Relaxed structures from a DFT study of interstitial Ru in SiC (P63mc)

They can include metastable forms and reference structures, such as a clean host or a free molecule. Learned potentials proposed many of the starting structures, and made any amorphous part.

A periodic cell (C200RuSi200, charge -1, net moment 1 μB), relaxed in r2SCAN:
401
Lattice="15.3893 0 0 -7.6947 13.3275 0 0 0 20.1545" pbc="T T T"
Si 12.308 0 0
Si -0.003 5.33 -0.002
Si 12.31 5.33 0
Si -1.541 7.995 0
Si 1.536 7.995 0
Si 4.614 7.994 0.001
Si 7.693 7.994 0.001
Si 10.772 7.994 0
Si 3.075 10.661 0.001
Si 6.153 10.661 0.001
C 1.525 2.666 1.869
C 4.601 2.668 1.854
C 7.699 2.67 1.858
C 10.772 2.666 1.881
C 13.845 2.665 1.885
C -0.004 5.33 1.887
C 3.069 5.332 1.876
C 6.153 5.331 1.876
C 9.235 5.332 1.881
C 12.309 5.33 1.888
C -1.541 7.994 1.888
C 1.536 7.994 1.887
C 4.614 7.994 1.889
C 7.692 7.993 1.888
C 10.771 7.994 1.887
C -3.082 10.655 1.879
C -0.002 10.656 1.881
C 3.075 10.66 1.888
C 6.152 10.659 1.887
C 9.229 10.657 1.884
C -4.625 13.317 1.863
C -1.543 13.311 1.852
C 1.538 13.325 1.876
C 4.613 13.326 1.886
C 7.689 13.325 1.883
Si -0.007 1.775 2.515
Si 3.06 1.765 2.484
Si 6.151 1.77 2.463
Si 9.231 1.774 2.506
Si 12.307 1.776 2.518
Si -1.542 4.441 2.52
Si 1.536 4.439 2.516
Si 4.611 4.445 2.499
Si 7.693 4.445 2.504
Si 10.769 4.441 2.52
Si -3.08 7.106 2.521
Si -0.003 7.106 2.521
Si 3.074 7.105 2.519
Si 6.153 7.103 2.524
Si 9.232 7.106 2.52
Si -4.62 9.77 2.518
Si -1.542 9.772 2.518
Si 1.535 9.771 2.519
Si 4.613 9.77 2.521
Si 7.691 9.77 2.519
Si -6.161 12.435 2.514
Si -3.086 12.435 2.5
Si -0.001 12.436 2.504
Si 3.073 12.438 2.52
Si 6.151 12.437 2.518
C 6.142 1.719 4.262
C -0.017 1.772 4.408
C 3.021 1.753 4.357
C 9.253 1.772 4.397
C 12.31 1.775 4.412
C -1.541 4.441 4.416
C 1.534 4.439 4.414
C 10.774 4.443 4.417
C 4.598 4.47 4.387
C 7.705 4.47 4.394
C -3.079 7.107 4.416
C -0.002 7.106 4.416
C 3.072 7.11 4.414
C 6.154 7.098 4.419
C 9.235 7.111 4.415
C -4.624 9.766 4.412
C -1.541 9.77 4.415
C 1.539 9.767 4.413
C 4.614 9.769 4.415
C 7.688 9.769 4.412
C -6.167 12.43 4.407
C -3.105 12.413 4.391
C 0.016 12.415 4.395
C 3.073 12.438 4.414
C 6.149 12.435 4.412
Si 4.516 2.7 4.947
Si 9.223 0.002 5.039
Si 1.519 2.658 5.037
Si 7.749 2.709 4.993
Si 10.779 2.667 5.047
Si 13.845 2.662 5.038
Si -3.077 5.331 5.042
Si -0.001 5.329 5.041
Si 3.07 5.335 5.043
Si 6.153 5.307 5.049
Si 9.241 5.339 5.047
Si -1.54 7.995 5.041
Si 1.538 7.995 5.039
Si 4.616 7.99 5.04
Si 7.691 7.993 5.038
Si 10.771 7.996 5.04
Si -3.087 10.651 5.042
Si 0.002 10.651 5.044
Si 3.075 10.66 5.038
Si 6.151 10.659 5.037
Si 9.227 10.656 5.036
Si -4.626 13.321 5.03
Si -1.546 13.255 4.982
Si 4.611 13.326 5.038
Si 7.687 13.323 5.035
Ru 6.092 1.946 6.43
C 4.234 2.565 6.856
C 1.473 2.664 6.928
C 10.828 2.674 6.935
C 13.847 2.663 6.927
C -3.067 5.336 6.933
C -0.001 5.333 6.932
C 3.066 5.352 6.935
C 6.179 5.397 6.942
C 9.266 5.366 6.938
C -4.611 8.002 6.93
C -1.536 7.993 6.931
C 1.54 7.996 6.929
C 4.615 7.999 6.931
C 7.703 8.014 6.928
C -3.088 10.634 6.932
C 0.01 10.634 6.933
C 9.222 10.648 6.926
C 3.08 10.657 6.928
C 6.151 10.66 6.927
C -1.55 13.167 6.927
C -4.673 13.272 6.92
C 1.56 13.313 6.928
C 4.617 13.325 6.928
C 7.679 13.321 6.925
C 7.937 2.722 6.971
Si 4.515 0.813 7.626
Si 1.52 0.886 7.553
Si 7.755 0.865 7.625
Si 10.782 0.897 7.56
Si 13.846 0.887 7.556
Si -0.025 3.554 7.559
Si 2.99 3.577 7.572
Si 9.328 3.595 7.588
Si 12.335 3.557 7.562
Si -1.534 6.223 7.56
Si 1.536 6.229 7.56
Si 4.615 6.224 7.569
Si 10.791 6.238 7.562
Si 7.723 6.253 7.567
Si -3.078 8.877 7.56
Si 0.007 8.875 7.56
Si 3.079 8.884 7.557
Si 6.156 8.886 7.557
Si 9.236 8.887 7.557
Si -4.629 11.522 7.555
Si -1.539 11.504 7.569
Si 1.539 11.541 7.557
Si 7.69 11.547 7.555
Si 4.615 11.55 7.556
Si 6.382 3.706 7.669
C 1.537 0.891 9.456
C 4.603 0.88 9.49
C 7.705 0.886 9.494
C 10.776 0.894 9.461
C 13.851 0.89 9.455
C -0.003 3.557 9.458
C 3.06 3.571 9.468
C 6.183 3.592 9.512
C 9.275 3.575 9.484
C 12.325 3.559 9.461
C -1.534 6.222 9.458
C 1.538 6.225 9.459
C 4.62 6.224 9.467
C 7.708 6.231 9.467
C 10.785 6.229 9.461
C -3.075 8.883 9.458
C 0.004 8.882 9.458
C 3.079 8.887 9.456
C 6.158 8.887 9.456
C 9.238 8.889 9.457
C -4.616 11.547 9.458
C -1.537 11.53 9.468
C 1.54 11.551 9.459
C 4.617 11.552 9.455
C 7.695 11.551 9.454
Si 0 0.002 10.075
Si 12.313 0.002 10.077
Si -1.534 2.667 10.081
Si 1.536 2.669 10.081
Si 4.616 2.678 10.057
Si 7.724 2.677 10.09
Si 10.79 2.671 10.091
Si -3.07 5.335 10.081
Si 0.002 5.333 10.079
Si 3.076 5.338 10.086
Si 9.25 5.343 10.092
Si 6.167 5.359 10.112
Si -4.611 8.001 10.081
Si -1.536 7.997 10.079
Si 1.54 7.998 10.079
Si 4.618 8.001 10.08
Si 7.701 8.005 10.082
Si -6.154 10.664 10.078
Si -3.077 10.658 10.082
Si 0.002 10.658 10.082
Si 3.079 10.663 10.077
Si 6.157 10.664 10.076
Si -4.627 13.323 10.094
Si -1.54 13.317 10.076
Si 1.548 13.325 10.093
C 0 0.001 11.968
C 9.241 -0.001 11.979
C 12.314 0.001 11.969
C -1.536 2.665 11.972
C 1.538 2.666 11.972
C 4.62 2.672 11.96
C 7.706 2.67 11.979
C 10.783 2.665 11.98
C -3.074 5.333 11.971
C 0.002 5.333 11.969
C 3.08 5.337 11.975
C 6.16 5.346 11.991
C 9.239 5.339 11.98
C -4.615 8 11.972
C -1.537 7.998 11.97
C 1.542 7.999 11.97
C 4.619 8.001 11.971
C 7.697 8.003 11.973
C -6.156 10.664 11.97
C -3.079 10.662 11.973
C 0.004 10.662 11.973
C 3.08 10.664 11.969
C 6.157 10.664 11.968
C -4.622 13.326 11.979
C -1.538 13.326 11.971
Si 0.002 1.777 12.599
Si 3.081 1.781 12.594
Si 6.158 1.78 12.591
Si 9.241 1.778 12.604
Si 12.317 1.776 12.603
Si -1.536 4.443 12.599
Si 1.541 4.444 12.598
Si 4.619 4.446 12.599
Si 7.7 4.448 12.605
Si 10.777 4.445 12.602
Si -3.076 7.11 12.599
Si 0.002 7.11 12.598
Si 3.08 7.112 12.601
Si 6.158 7.119 12.609
Si 9.236 7.114 12.604
Si -4.617 9.776 12.6
Si -1.537 9.775 12.598
Si 1.542 9.775 12.599
Si 4.618 9.777 12.598
Si 7.696 9.778 12.599
Si -6.158 12.439 12.602
Si -3.077 12.44 12.599
Si 0.002 12.44 12.599
Si 3.082 12.439 12.602
Si 6.157 12.44 12.597
C 0 1.776 14.494
C 3.079 1.778 14.49
C 6.157 1.779 14.489
C 9.237 1.777 14.498
C 12.315 1.776 14.497
C -1.538 4.443 14.494
C 1.539 4.444 14.493
C 4.618 4.445 14.494
C 7.697 4.446 14.498
C 10.775 4.444 14.497
C -3.077 7.109 14.495
C 0.001 7.109 14.494
C 3.079 7.111 14.495
C 6.157 7.114 14.501
C 9.234 7.112 14.498
C -4.618 9.775 14.495
C -1.538 9.774 14.493
C 1.541 9.774 14.494
C 4.618 9.776 14.495
C 7.694 9.776 14.495
C -6.158 12.439 14.496
C -3.078 12.439 14.493
C 0.002 12.439 14.494
C 3.081 12.438 14.496
C 6.156 12.439 14.494
Si -0.001 0 15.117
Si 3.077 0.001 15.112
Si 6.156 0.001 15.112
Si 9.235 0 15.116
Si 12.313 0 15.118
Si -1.538 2.665 15.116
Si 1.539 2.666 15.112
Si 4.618 2.667 15.112
Si 7.696 2.666 15.114
Si 10.775 2.666 15.117
Si -3.076 5.332 15.117
Si 0.001 5.332 15.115
Si 3.079 5.333 15.114
Si 6.156 5.334 15.116
Si 9.235 5.334 15.117
Si -4.616 7.999 15.117
Si -1.538 7.997 15.116
Si 1.54 7.998 15.116
Si 4.617 8 15.119
Si 7.695 8 15.12
Si -6.157 10.663 15.117
Si -3.078 10.662 15.114
Si 0.001 10.662 15.114
Si 3.079 10.662 15.118
Si 6.156 10.663 15.117
C 3.076 -0.001 16.999
C 6.155 -0.001 16.998
C 9.234 -0.001 17.003
C 12.311 -0.001 17.006
C 15.387 -0.001 17.004
C -1.54 2.665 17.004
C 1.536 2.665 16.999
C 4.615 2.666 16.998
C 7.695 2.666 17
C 10.774 2.665 17.003
C -3.078 5.332 17.005
C -0.001 5.332 17.003
C 3.076 5.333 17.001
C 6.155 5.333 17.003
C 9.234 5.333 17.003
C -4.617 7.997 17.005
C -1.539 7.996 17.004
C 1.538 7.997 17.004
C 4.616 7.998 17.007
C 7.694 7.998 17.007
C -3.079 10.66 17
C 0.001 10.66 17.001
C 3.078 10.661 17.006
C 6.155 10.662 17.006
C 9.232 10.661 17.004
Si 1.537 0.888 17.63
Si 4.615 0.888 17.627
Si 7.694 0.888 17.629
Si 10.772 0.888 17.634
Si 13.849 0.889 17.636
Si -0.002 3.555 17.632
Si 3.075 3.555 17.627
Si 6.155 3.555 17.629
Si 9.235 3.555 17.63
Si 12.311 3.554 17.635
Si -1.539 6.22 17.635
Si 1.537 6.22 17.633
Si 4.615 6.22 17.634
Si 7.694 6.22 17.634
Si 10.773 6.22 17.635
Si -3.078 8.884 17.634
Si -0.001 8.884 17.634
Si 3.077 8.885 17.637
Si 6.155 8.885 17.638
Si 9.233 8.884 17.637
Si -4.618 11.549 17.63
Si -1.54 11.547 17.627
Si 1.538 11.549 17.634
Si 7.693 11.55 17.636
Si 4.616 11.55 17.637
C 1.534 0.888 19.522
C 4.613 0.886 19.516
C 7.693 0.887 19.519
C 10.771 0.888 19.527
C 13.847 0.888 19.529
C -0.006 3.555 19.523
C 3.069 3.556 19.515
C 6.153 3.554 19.518
C 9.236 3.556 19.519
C 12.31 3.555 19.528
C -1.541 6.219 19.53
C 1.534 6.22 19.526
C 4.613 6.219 19.526
C 7.694 6.219 19.527
C 10.773 6.219 19.528
C -3.079 8.881 19.527
C -0.002 8.882 19.528
C 3.076 8.884 19.531
C 6.154 8.884 19.532
C 9.232 8.882 19.53
C -4.619 11.545 19.521
C -1.541 11.542 19.516
C 1.537 11.548 19.527
C 4.615 11.549 19.531
C 7.692 11.549 19.529
Si 9.231 -0.001 20.147
Si 1.532 2.667 20.143
Si 4.608 2.667 20.135
Si 7.697 2.668 20.138
Si 3.072 5.33 20.147
Si 6.153 5.33 20.147
Si 9.234 5.33 20.15
Si -3.079 10.658 20.148
Si -0.003 10.658 20.149
Si -4.62 13.323 20.139
Si -1.542 13.318 20.135
Si 15.387 -0.001 20.152
Si 10.771 2.666 20.15
Si 13.847 2.666 20.152
Si 9.232 10.659 20.152
